Relaxed point defects in CdTeLiBr (Pmn21)

Each is one defect in a periodic cell, named by the atoms that it adds and removes. Nearby atoms may have rearranged, and its site needn't be the most stable one. Unless it was free, the lattice is the bulk crystal's, which may come from another functional.

Se in place of one Br atom (Br11Cd12Li12SeTe12, charge +1), loosely relaxed in r2SCAN:
48
Lattice="0 7.6147 -7.2967 0 7.6147 7.2967 13.4729 0 0" pbc="T T T"
Te 8.965 8.603 -4.653
Te 4.504 8.606 -4.645
Te 0.001 8.482 -4.482
Cd 6.736 7.244 -3.698
Cd 2.35 7.243 -3.632
Cd 11.122 7.245 -3.637
Li 8.95 11.169 -3.554
Li 4.506 11.174 -3.549
Li 13.469 3.83 -3.186
Te 6.744 6.684 -0.972
Te 2.198 14.192 -0.979
Br 4.567 3.057 -0.937
Br 8.906 3.058 -0.95
Te 2.38 6.607 -0.919
Te 11.107 6.608 -0.923
Br 4.484 10.762 -0.921
Br 9.013 10.767 -0.929
Br 13.47 3.179 -0.608
Cd 0.01 7.82 -0.443
Cd 4.468 0.328 -0.053
Cd 9.01 0.331 -0.061
Cd 4.556 8.092 -0.027
Cd 8.932 8.098 -0.041
Cd 0.003 0.324 0.068
Li 2.434 4.036 0.069
Li 11.034 4.035 0.059
Li 6.738 4.089 0.116
Li 6.75 11.69 0.093
Li 11.148 11.558 0.43
Li 2.372 11.548 0.451
Se 0.016 10.138 0.723
Li 13.464 3.602 2.552
Br 2.314 4.588 2.614
Br 11.136 4.586 2.604
Br 6.729 4.513 2.706
Te 4.529 8.632 2.698
Te 8.928 8.636 2.685
Br 6.734 12.158 2.689
Br 2.328 12.141 2.944
Br 11.147 12.145 2.927
Te 13.468 8.83 2.958
Cd 6.733 7.196 3.617
Cd 2.348 7.269 3.616
Cd 11.112 7.268 3.594
Li 4.594 11.194 3.823
Li 8.885 11.199 3.808
Te 6.739 6.639 6.336
Te 11.283 6.593 6.3

Se in place of one Br atom (Br11Cd12Li12SeTe12, atomic moments summing to 0.6 μB), relaxed in r2SCAN:
48
Lattice="0 7.6147 -7.2967 0 7.6147 7.2967 13.4729 0 0" pbc="T T T"
Te 0 8.457 -4.567
Te 8.977 8.549 -4.582
Te 4.499 8.55 -4.581
Cd 6.736 7.194 -3.652
Cd 2.29 7.211 -3.583
Cd 11.186 7.209 -3.585
Li 4.5 11.113 -3.504
Li 8.976 11.11 -3.504
Te 2.243 14.221 -0.958
Br 4.534 3.103 -0.885
Br 8.939 3.105 -0.886
Te 2.224 6.716 -0.857
Te 6.735 6.667 -0.916
Te 11.253 6.715 -0.858
Br 4.53 10.74 -0.895
Br 8.953 10.743 -0.896
Te 6.741 14.281 -0.883
Br 0.002 3.118 -0.835
Cd 0.002 8.206 -0.135
Cd 0.004 0.356 -0.03
Cd 4.458 0.373 -0.009
Cd 9.015 0.38 -0.008
Li 2.303 4.096 0.012
Li 11.172 4.097 0.013
Cd 4.5 8.038 -0.002
Cd 8.973 8.038 -0.012
Se 0.008 10.783 0.035
Li 6.739 11.682 0.132
Li 6.736 4.089 0.167
Li 2.349 11.676 0.326
Li 11.139 11.682 0.32
Br 2.326 4.516 2.614
Br 11.153 4.511 2.615
Te 4.532 8.553 2.736
Te 8.935 8.556 2.724
Br 6.738 12.1 2.745
Br 6.739 4.459 2.769
Te 13.469 8.568 2.772
Li 0.005 3.563 2.917
Br 2.382 12.114 2.916
Br 11.095 12.113 2.911
Cd 2.286 7.221 3.627
Cd 11.176 7.217 3.621
Li 0.001 11.21 3.638
Cd 6.737 7.153 3.676
Li 4.577 11.12 3.839
Li 8.899 11.119 3.837
Te 11.228 6.62 6.341

Se in place of one Br atom (Br23Cd24Li24SeTe24, charge -1), relaxed in r2SCAN:
96
Lattice="0 -15.2294 0 13.4729 -7.6147 0 0 -7.6147 14.5933" pbc="T T T"
Li 6.739 -18.735 0.126
Li 11.235 -18.734 0.125
Li 2.24 -11.12 0.126
Li 6.736 -11.12 0.126
Li 11.233 -11.116 0.117
Li 2.242 -3.502 0.117
Br 6.748 -18.385 2.745
Br 11.222 -18.37 2.714
Te 0.002 -14.324 2.71
Te 4.478 -14.327 2.728
Te 8.988 -14.32 2.723
Br 2.248 -10.755 2.714
Br 6.723 -10.77 2.745
Br 11.221 -10.771 2.736
Te 0.002 -6.701 2.709
Te 4.487 -6.707 2.724
Te 8.998 -6.713 2.728
Br 2.25 -3.156 2.736
Cd 6.734 -15.66 3.644
Cd 11.238 -15.686 3.63
Cd 2.235 -8.073 3.631
Cd 6.74 -8.046 3.644
Cd 11.244 -23.274 3.701
Cd 2.231 -15.659 3.7
Li 4.493 -19.343 3.774
Li 9.012 -19.349 3.789
Li 4.46 -11.734 3.789
Li 8.979 -11.728 3.775
Li 0 -4.114 3.77
Li -0.001 -11.747 3.878
Te 11.332 -23.747 6.425
Br 4.501 -19.668 6.389
Br 8.973 -19.7 6.397
Te 2.141 -16.134 6.423
Te 6.713 -16.126 6.382
Te 11.2 -16.125 6.368
Br 4.505 -12.085 6.397
Br 8.977 -12.053 6.39
Se 0.002 -11.913 6.356
Te 2.272 -8.514 6.37
Te 6.759 -8.512 6.382
Br 0.003 -4.471 6.38
Cd 0.004 -14.358 7.069
Cd 9.053 -22.418 7.252
Cd 4.42 -14.804 7.251
Cd 8.97 -14.769 7.267
Cd 0.001 -7.2 7.257
Cd 4.505 -7.156 7.267
Li 11.336 -18.779 7.369
Li 2.238 -18.707 7.411
Li 6.755 -18.724 7.414
Li 2.14 -11.166 7.37
Li 6.722 -11.109 7.414
Li 11.239 -11.092 7.411
Br 11.216 -26.021 10.04
Te 4.493 -21.933 10.016
Te 8.986 -21.944 10.009
Br 2.254 -18.406 10.04
Br 6.738 -18.386 10.039
Br 11.217 -18.375 10.039
Te 0 -14.349 9.953
Te 4.489 -14.329 10.007
Te 8.982 -14.319 10.017
Br 2.253 -10.761 10.04
Br 6.732 -10.772 10.039
Te 0.001 -6.707 10.005
Cd 6.74 -23.283 10.921
Cd 11.251 -23.28 10.907
Cd 2.222 -15.666 10.907
Cd 6.733 -15.668 10.921
Cd 11.233 -15.694 10.896
Cd 2.241 -8.079 10.896
Li -0.001 -11.787 11.015
Li -0.001 -19.356 11.055
Li 4.494 -19.353 11.065
Li 8.995 -19.355 11.051
Li 4.477 -11.74 11.051
Li 8.977 -11.739 11.065
Te 11.226 -16.153 13.642
Te 2.245 -8.538 13.641
Br 8.983 -27.316 13.685
Te 6.73 -23.763 13.667
Te 11.223 -23.769 13.655
Br 0.002 -19.706 13.672
Br 4.493 -19.701 13.685
Br 8.982 -19.698 13.68
Te 2.25 -16.155 13.655
Te 6.743 -16.148 13.667
Br 0.002 -12.084 13.67
Br 4.494 -12.084 13.68
Cd 0.001 -22.437 14.585
Cd 4.478 -22.423 14.585
Cd 8.985 -22.419 14.577
Cd 0.001 -14.805 14.562
Cd 4.489 -14.805 14.577
Cd 8.997 -14.808 14.586
